Relaxed crystal structures

ErCuS2 (Pnma), relaxed in r2SCAN:
{"group": "Pnma", "cell": {"a": 13.275, "b": 3.911, "c": 6.213}, "sites": [["Er", "4c", 0.1343, 0.25, 0.0002], ["Cu", "4c", 0.4553, 0.25, 0.1211], ["S", "4c", 0.2956, 0.25, 0.2598], ["S", "4c", 0.4606, 0.25, 0.744]]}

CuBS2 (P21/c), relaxed in r2SCAN:
{"group": "P2_1/c", "cell": {"a": 6.96, "b": 5.752, "c": 6.245, "beta": 71.38}, "sites": [["B", "4e", 0.1343, 0.1838, 0.1879], ["Cu", "4e", 0.3857, 0.8395, 0.7291], ["S", "4e", 0.3043, 0.2985, 0.3587], ["S", "4e", 0.1075, 0.6453, 0.7523]]}

CuAlS2 (P21/c), relaxed in r2SCAN:
{"group": "P2_1/c", "cell": {"a": 6.468, "b": 6.489, "c": 6.559, "beta": 86.37}, "sites": [["Al", "4e", 0.1503, 0.1644, 0.1766], ["Cu", "4e", 0.3574, 0.8619, 0.6313], ["S", "4e", 0.3475, 0.3511, 0.3718], ["S", "4e", 0.149, 0.6481, 0.8399]]}

Cu3BS3 (Cc), relaxed in r2SCAN:
{"group": "Cc", "cell": {"a": 6.103, "b": 12.69, "c": 5.757, "beta": 104.94}, "sites": [["B", "4a", 0, 0.0624, 0], ["Cu", "4a", 0.0362, 0.4691, -0.0374], ["Cu", "4a", -0.005, 0.7658, -0.0056], ["Cu", "4a", 0.8633, 0.7043, 0.3523], ["S", "4a", 0.3228, 0.0883, 0.0793], ["S", "4a", 0.4038, 0.4344, 0.1411], ["S", "4a", 0.3552, 0.6802, 0.1111]]}
